Relaxed crystal structures

Li3Mo4O5N3 (P63mc), relaxed in r2SCANh:
{"group": "P6_3mc", "cell": {"a": 5.642, "c": 10.558}, "sites": [["Li", "6c", 0.4964, 0.5036, 0], ["Mo", "2b", "1/3", "2/3", 0.2458], ["Mo", "6c", 0.8363, 0.1637, 0.2422], ["N", "6c", 0.1673, 0.8327, 0.1272], ["O", "6c", 0.1667, 0.8333, 0.3638], ["O", "2b", "1/3", "2/3", 0.6202], ["O", "2b", "1/3", "2/3", 0.8617]]}

Li3Tc4ON7 (P63mc), relaxed in r2SCANh:
{"group": "P6_3mc", "cell": {"a": 5.542, "c": 10.747}, "sites": [["Li", "6c", 0.503, 0.497, 0], ["Tc", "2b", "1/3", "2/3", 0.2438], ["Tc", "6c", 0.8354, 0.1646, 0.2485], ["N", "6c", 0.1644, 0.8356, 0.1308], ["N", "6c", 0.1676, 0.8324, 0.361], ["N", "2b", "1/3", "2/3", 0.6352], ["O", "2b", "1/3", "2/3", 0.8688]]}

Li3Tc4ON7 (Cmc21), no spin, relaxed in r2SCANh:
{"group": "Cmc2_1", "cell": {"a": 5.546, "b": 9.594, "c": 10.768}, "sites": [["Li", "4a", 0, 0.4985, 0], ["Li", "8b", 0.243, 0.2449, 0.0029], ["Tc", "4a", 0, 0.3338, 0.2519], ["Tc", "4a", 0, 0.8332, 0.2466], ["Tc", "8b", 0.2509, 0.0814, 0.251], ["N", "4a", 0, 0.1666, 0.1389], ["N", "4a", 0, 0.6632, 0.1331], ["N", "8b", 0.2439, 0.4168, 0.134], ["O", "4a", 0, 0.1669, 0.3694], ["N", "4a", 0, 0.6662, 0.3641], ["N", "8b", 0.249, 0.4154, 0.3636]]}

Li3Mo4O5N3 (Cmc21), relaxed in r2SCANh:
{"group": "Cmc2_1", "cell": {"a": 5.651, "b": 9.772, "c": 10.587}, "sites": [["Li", "4a", 0, 0.498, 0], ["Li", "8b", 0.2424, 0.244, 0.0023], ["Mo", "4a", 0, 0.3304, 0.2491], ["Mo", "4a", 0, 0.8295, 0.2485], ["Mo", "8b", 0.2517, 0.0848, 0.25], ["N", "4a", 0, 0.1697, 0.1348], ["N", "4a", 0, 0.6661, 0.1301], ["O", "8b", 0.2439, 0.4139, 0.1312], ["O", "4a", 0, 0.1708, 0.3701], ["N", "4a", 0, 0.6682, 0.3682], ["O", "8b", 0.246, 0.4131, 0.3665]]}

Li2BeTc4N8 (R-3m), relaxed in r2SCANh:
{"group": "R-3m", "cell": {"a": 5.549, "c": 31.109}, "sites": [["Li", "3a", 0, 0, 0], ["Li", "9e", 0.5, 0, 0], ["Be", "6c", 0, 0, 0.1557], ["Tc", "6c", 0, 0, 0.4222], ["Tc", "18h", 0.8336, 0.1664, 0.0845], ["N", "18h", 0.1698, 0.8302, 0.0459], ["N", "18h", 0.1579, 0.8421, 0.1259], ["N", "6c", 0, 0, 0.2886], ["N", "6c", 0, 0, 0.2091]]}

Li5AlTc8N16 (C2/m), relaxed in r2SCANh:
{"group": "C2/m", "cell": {"a": 9.588, "b": 5.562, "c": 10.502, "beta": 89.65}, "sites": [["Li", "2a", 0, 0, 0], ["Li", "2b", 0, 0.5, 0], ["Li", "4e", 0.25, 0.25, 0], ["Al", "2c", 0, 0, 0.5], ["Li", "2d", 0, 0.5, 0.5], ["Tc", "4i", 0.3307, 0, 0.263], ["Tc", "4i", 0.8303, 0, 0.2538], ["Tc", "8j", 0.0818, 0.2508, 0.2491], ["N", "4i", 0.1691, 0, 0.1355], ["N", "4i", 0.6666, 0, 0.131], ["N", "8j", 0.4129, 0.2462, 0.1373], ["N", "4i", 0.1555, 0, 0.3721], ["N", "4i", 0.6621, 0, 0.3664], ["N", "8j", 0.4192, 0.2601, 0.3749]]}

Li2Mo4O4(OH)N3 (C2/m), relaxed in r2SCANh:
{"group": "C2/m", "cell": {"a": 9.809, "b": 5.664, "c": 10.572, "beta": 101.44}, "sites": [["Li", "2a", 0, 0, 0], ["Li", "2b", 0, 0.5, 0], ["Li", "4e", 0.25, 0.25, 0], ["H", "4i", 0.2512, 0, 0.4774], ["Mo", "4i", 0.3902, 0, 0.2568], ["Mo", "4i", 0.8896, 0, 0.2535], ["Mo", "8j", 0.1341, 0.2492, 0.253], ["N", "4i", 0.1957, 0, 0.1382], ["O", "4i", 0.6938, 0, 0.1301], ["N", "8j", 0.445, 0.2492, 0.1332], ["O", "4i", 0.2438, 0, 0.3805], ["O", "4i", 0.7433, 0, 0.3707], ["O", "8j", 0.4984, 0.2533, 0.3708]]}

Li8TiTc12N24 (P2), relaxed in r2SCANh:
{"group": "P2", "cell": {"a": 4.811, "b": 8.334, "c": 10.576, "beta": 89.71}, "sites": [["Li", "1a", 0, 0, 0], ["Li", "1a", 0, 0.3339, 0], ["Li", "1a", 0, 0.6669, 0], ["Li", "1c", 0.5, 0.167, 0], ["Li", "1c", 0.5, 0.5002, 0], ["Li", "1c", 0.5, 0.8336, 0], ["Ti", "1b", 0, 0.9878, 0.5], ["Li", "1b", 0, 0.3559, 0.5], ["Li", "1d", 0.5, 0.5222, 0.5], ["Tc", "2e", 0.6623, 0.0007, 0.2556], ["Tc", "2e", 0.6625, 0.3334, 0.2533], ["Tc", "2e", 0.6636, 0.6667, 0.2535], ["Tc", "2e", 0.1645, 0.1681, 0.251], ["Tc", "2e", 0.1632, 0.5007, 0.2481], ["Tc", "2e", 0.1658, 0.8322, 0.252], ["N", "2e", 0.3338, 0, 0.1353], ["N", "2e", 0.3331, 0.3327, 0.1324], ["N", "2e", 0.3341, 0.6683, 0.1323], ["N", "2e", 0.8301, 0.1656, 0.136], ["N", "2e", 0.8278, 0.5002, 0.1334], ["N", "2e", 0.8309, 0.8349, 0.1366], ["N", "2e", 0.3214, 0.0006, 0.3717], ["N", "2e", 0.3264, 0.3364, 0.3664], ["N", "2e", 0.3286, 0.665, 0.3649], ["N", "2e", 0.8372, 0.1638, 0.3737], ["N", "2e", 0.8273, 0.4995, 0.3667], ["N", "2e", 0.8337, 0.836, 0.3735]]}

Nd(CN2)F (P-6m2), relaxed in r2SCANh:
{"group": "P-6m2", "cell": {"a": 3.946, "c": 5.432}, "sites": [["Nd", "1a", 0, 0, 0], ["F", "1c", "1/3", "2/3", 0], ["C", "1f", "2/3", "1/3", 0.5], ["N", "2i", "2/3", "1/3", 0.2745]]}

Li3Mo4O5N3 (C2/m), relaxed in r2SCANh:
{"group": "C2/m", "cell": {"a": 9.767, "b": 5.65, "c": 10.571, "beta": 89.48}, "sites": [["Li", "2a", 0, 0, 0], ["Li", "2b", 0, 0.5, 0], ["Li", "4e", 0.25, 0.25, 0], ["Li", "2c", 0, 0, 0.5], ["Li", "2d", 0, 0.5, 0.5], ["Mo", "4i", 0.3307, 0, 0.253], ["Mo", "4i", 0.8328, 0, 0.2506], ["Mo", "8j", 0.0803, 0.2469, 0.2466], ["N", "4i", 0.1662, 0, 0.1312], ["O", "4i", 0.6664, 0, 0.1266], ["N", "8j", 0.4144, 0.2503, 0.133], ["O", "4i", 0.1574, 0, 0.3663], ["O", "4i", 0.6598, 0, 0.3622], ["O", "8j", 0.4182, 0.2533, 0.3705]]}

Li3Mo4O5N3 (Cm), relaxed in r2SCANh:
{"group": "Cm", "cell": {"a": 9.985, "b": 5.801, "c": 5.652, "beta": 112.42}, "sites": [["Li", "2a", 0.5, 0, 0], ["Li", "4b", 0.2467, 0.25, -0.0566], ["Mo", "2a", 0.2628, 0, 0.4668], ["Mo", "2a", 0.77, 0, 0.4873], ["Mo", "4b", 0.4789, 0.2471, 0.4707], ["N", "2a", 0.3705, 0, 0.2136], ["O", "2a", 0.8598, 0, 0.2108], ["O", "4b", 0.6257, 0.2398, 0.2685], ["O", "4b", 0.3728, 0.2418, 0.7334], ["N", "2a", 0.1177, 0, 0.6495], ["N", "2a", 0.6171, 0, 0.6747]]}

Li3Mo4O5N3 (P1), no spin, relaxed in r2SCANh:
{"group": "P1", "cell": {"a": 5.738, "b": 5.862, "c": 5.476, "alpha": 106.87, "beta": 106.45, "gamma": 60.37}, "sites": [["Li", "1a", 0.5, 0.5, 0], ["Li", "1a", 0.9763, 0.5109, 0.9647], ["Li", "1a", 0.4898, 0.9894, 0.9605], ["Mo", "1a", 0.2765, 0.2249, 0.467], ["Mo", "1a", 0.7334, 0.7881, 0.489], ["Mo", "1a", 0.1833, 0.7729, 0.4898], ["Mo", "1a", 0.6913, 0.2621, 0.484], ["N", "1a", 0.3383, 0.394, 0.2405], ["N", "1a", 0.1092, 0.1135, 0.6722], ["N", "1a", 0.593, 0.6235, 0.6912], ["O", "1a", 0.8409, 0.8904, 0.2173], ["O", "1a", 0.3619, 0.8695, 0.2439], ["O", "1a", 0.8548, 0.4027, 0.2794], ["O", "1a", 0.1157, 0.6019, 0.7108], ["O", "1a", 0.6081, 0.1404, 0.7568]]}
